Relaxed structures from a DFT study of a regular O atom near the interface of amorphous HfO2 on amorphous InGa3Zn2O8

They can include metastable forms and reference structures, such as a clean host or a free molecule. Learned potentials proposed many of the starting structures, and made any amorphous part.

A reaction's end (Ga30HHf40In10O160Zn20, charge +1), relaxed in HSE06:
261
Lattice="11 0 0 0 11 0 0 0 25.96" pbc="T T T"
O 6.311 8.394 0.004
Ga 0.879 4.852 0.189
O 0.634 1.331 0.373
Ga 1.82 9.349 0.557
O 4.518 5.753 0.734
O 4.296 10.995 0.656
O 0.568 8.029 0.811
O 10.285 5.84 0.945
O 3.464 8.469 0.908
Zn 4.765 1.899 0.99
In 9.736 2.448 1.089
O 7.714 9.965 1.32
Zn 7.29 0.858 1.708
O 1.838 5.505 1.679
O 7.192 5.867 1.713
Zn 7.09 7.971 1.781
In 9.783 9.824 1.836
O 1.028 10.361 1.933
Ga 1.397 1.296 2.121
O 6.219 2.629 2.146
Zn 5.709 4.588 2.084
Ga 4.503 9.784 2.089
O 3.149 2.028 2.178
Ga 0.517 6.77 2.268
O 9.043 7.787 2.343
O 0.586 3.028 2.381
In 3.467 6.773 2.445
O 9.344 0.873 2.464
O 8.902 3.732 2.549
Ga 8.902 5.618 2.539
Zn 2.624 3.844 2.695
O 5.221 8.085 2.853
O 5.771 0.062 2.978
O 1.719 7.859 3.148
O 4.228 4.917 3.37
O 3.34 10.178 3.465
Zn 7.548 2.892 3.622
O 10.597 5.793 3.55
Zn 4.045 1.022 3.7
Ga 1.51 9.671 3.711
Ga 0.159 4.066 3.874
O 10.278 9.659 3.982
O 1.167 0.765 4.061
O 8.19 6.059 4.308
In 10.081 0.806 4.487
In 9.035 7.973 4.482
Ga 6.743 10.666 4.462
O 1.891 4.261 4.565
Ga 5.445 7.891 4.695
O 7.087 8.902 4.678
O 8.021 0.98 4.932
O 3.468 6.905 4.869
O 10.234 2.967 5.021
O 6.613 3.58 5.111
Ga 3.448 5.063 5.146
O 3.693 1.968 5.281
Ga 7.21 5.213 5.566
O 1.595 9.333 5.565
O 5.894 6.463 5.717
O 5.871 0.259 5.967
In 1.892 1.287 5.994
Ga 2.736 8.048 6.077
Zn 5.065 2.928 6.173
O 4.546 8.721 6.308
O 9.706 7.927 6.442
O 10.79 0.357 6.543
Zn 10.988 9.354 6.644
Ga 7.454 1.132 6.747
Ga 10.422 3.405 6.784
O 4.071 4.565 6.827
Ga 4.709 10.412 7.071
O 1.035 2.668 7.297
O 7.928 5.203 7.296
O 10.522 5.158 7.251
O 3.001 0.035 7.369
Zn 5.579 7.276 7.389
O 6.321 2.332 7.58
O 9.082 2.34 7.588
Ga 9.131 6.609 7.579
O 2.02 7.459 7.662
O 8.292 10.791 7.789
Ga 9.92 0.644 8.204
Zn 0.912 5.915 8.213
O 7.349 7.673 8.207
O 0.361 9.87 8.642
O 5.743 10.4 8.579
In 7.679 3.608 8.702
Ga 4.19 4.7 8.754
Ga 7.407 9.444 8.814
O 4.518 6.702 8.922
Ga 2.165 10.394 8.882
Zn 1.739 2.701 9.003
O 3.747 2.909 9.112
Zn 5.505 1.506 9.158
O 10.172 6.922 9.175
Ga 2.79 7.437 9.396
O 5.993 4.662 9.529
O 2.333 5.513 9.548
O 3.402 9.213 9.574
O 1.939 0.829 9.962
O 9.911 1.016 10.047
In 6.389 6.661 10.042
Ga 10.678 8.739 9.982
O 7.173 2.063 10.128
O 8.896 9.369 10.107
O 8.827 4.175 10.487
O 6.365 8.828 10.459
Ga 9.556 5.88 10.643
O 1.285 7.882 10.558
Ga 4.823 9.899 10.647
O 4.805 0.714 10.732
O 1.14 3.211 10.756
Ga 8.304 0.903 10.993
In 3.35 2.097 11.112
O 8.157 6.892 11.115
Zn 0.505 0.518 11.167
Ga 1.841 4.906 11.373
O 3.562 4.154 11.59
Ga 7.892 8.806 11.632
Zn 7.271 3.447 11.651
O 10.972 5.384 11.659
O 0.072 9.666 11.823
In 10.342 3.15 12.043
O 5.508 6.533 12.009
O 7.614 10.682 12.195
O 4.42 9.417 12.379
O 8.446 2.049 12.503
Ga 1.113 8.097 12.453
Ga 4.806 4.946 12.586
H 6.257 6.806 12.58
O 2.11 6.413 12.742
O 2.941 1.154 12.893
O 0.14 1.346 12.91
O 6.08 3.755 13.082
O 1.285 3.852 13.306
O 7.5 8.162 13.294
O 10.56 7.481 13.371
Zn 10.388 10.484 13.45
Zn 3.25 10.338 13.53
Zn 5.796 8.986 13.599
O 9.656 4.25 13.734
Hf 0.195 5.587 13.828
O 2.104 8.673 14.011
Hf 7.459 0.922 14.069
Hf 1.784 2.16 14.12
O 4.265 5.276 14.328
Zn 8.953 7.641 14.489
Hf 3.182 6.974 14.639
O 8.864 10.727 14.694
O 5.763 1.841 14.969
O 4.934 7.922 14.992
O 6.146 10.391 15.129
O 0.306 10.508 15.141
Hf 5.336 3.798 15.224
O 8.586 2.161 15.306
O 1.622 5.777 15.275
O 3.071 10.809 15.416
O 3.189 2.903 15.464
O 7.061 4.895 15.623
O 10.022 5.941 15.574
Hf 8.94 4.17 15.705
O 0.705 1.934 15.802
Hf 9.995 0.824 16.092
O 8.046 7.909 16.141
Hf 1.56 9.41 16.172
Hf 4.739 0.548 16.296
Hf 6.199 8.685 16.484
O 2.715 7.67 16.566
O 10.988 8.058 16.794
O 10.973 4.028 16.942
Hf 0.628 6.12 17.016
Hf 1.911 2.963 17.178
O 5.304 3.956 17.207
O 4.774 9.773 17.501
O 9.976 10.374 17.535
O 5.495 7.158 17.633
O 6.075 1.133 17.712
O 8.454 4.27 17.674
O 3.547 1.737 17.824
Hf 9.13 8.464 17.808
O 9.607 1.826 17.868
Hf 6.812 5.511 17.866
O 2.146 10.054 17.911
O 2.15 4.835 17.97
O 7.374 9.562 18.042
Hf 3.64 8.065 18.43
O 1.11 1.747 18.613
O 8.216 6.788 18.688
Hf 10.098 3.63 18.845
Hf 5.296 2.746 18.875
O 10.761 5.738 18.872
O 1.691 7.539 19.05
Hf 10.184 0.444 19.248
Hf 2.715 0.455 19.335
Hf 6.578 10.99 19.365
O 6.154 4.651 19.522
O 3.841 6.379 19.63
O 10.118 8.376 19.596
O 6.986 2.058 19.866
Hf 1.795 5.627 19.904
O 4.685 0.918 20.002
O 3.492 9.411 20.024
O 8.883 4.474 20.218
O 0.845 10.715 20.174
O 8.488 10.799 20.163
O 0.765 3.898 20.286
O 4.18 3.412 20.447
Hf 9.455 6.443 20.437
O 9.936 2.076 20.451
Hf 0.903 8.727 20.569
O 6.241 9.787 21.017
O 2.389 1.574 21.136
Hf 4.728 5.305 21.197
Hf 7.616 3.309 21.313
O 0.403 6.739 21.286
O 8.102 7.669 21.344
Hf 0.603 2.325 21.531
O 2.669 5.585 21.735
Hf 4.431 9.046 21.864
Hf 8.195 9.605 21.858
Hf 4.213 2.003 22.039
O 6.614 4.909 22.03
O 5.318 7.179 21.992
O 10.34 9.454 21.976
O 2.327 8.416 22.09
O 9.11 5.646 22.433
O 6.224 2.159 22.519
O 4.239 10.958 22.529
O 4.228 3.972 22.912
Hf 7.256 6.668 22.949
O 8.689 2.825 22.955
O 0.477 3.486 23.135
Hf 1.663 6.756 23.076
O 0.461 0.944 23.234
O 7.262 8.694 23.514
O 8.74 10.74 23.525
Hf 10.738 10.158 23.79
Hf 9.654 4.387 23.893
O 3.178 1.706 24.03
O 0.38 8.198 23.978
O 4.295 8.918 24.013
Hf 7.103 2.207 24.414
O 3.133 6.363 24.399
O 0.336 5.786 24.506
O 5.815 5.972 24.48
Hf 3.939 10.852 24.56
O 6.092 0.303 24.682
Hf 1.276 2.195 24.67
O 8.534 6.519 24.702
Hf 4.153 4.493 24.795
O 1.923 10.283 24.955
O 8.046 3.912 25.092
Hf 7.531 9.967 25.158
O 5.424 3.01 25.407
Hf 10.224 7.351 25.395
Hf 4.659 7.463 25.365
O 10.688 3.499 25.537
O 2.344 3.829 25.477
O 9.645 9.402 25.534
Zn 7.235 5.487 25.813
O 8.213 1.279 25.889
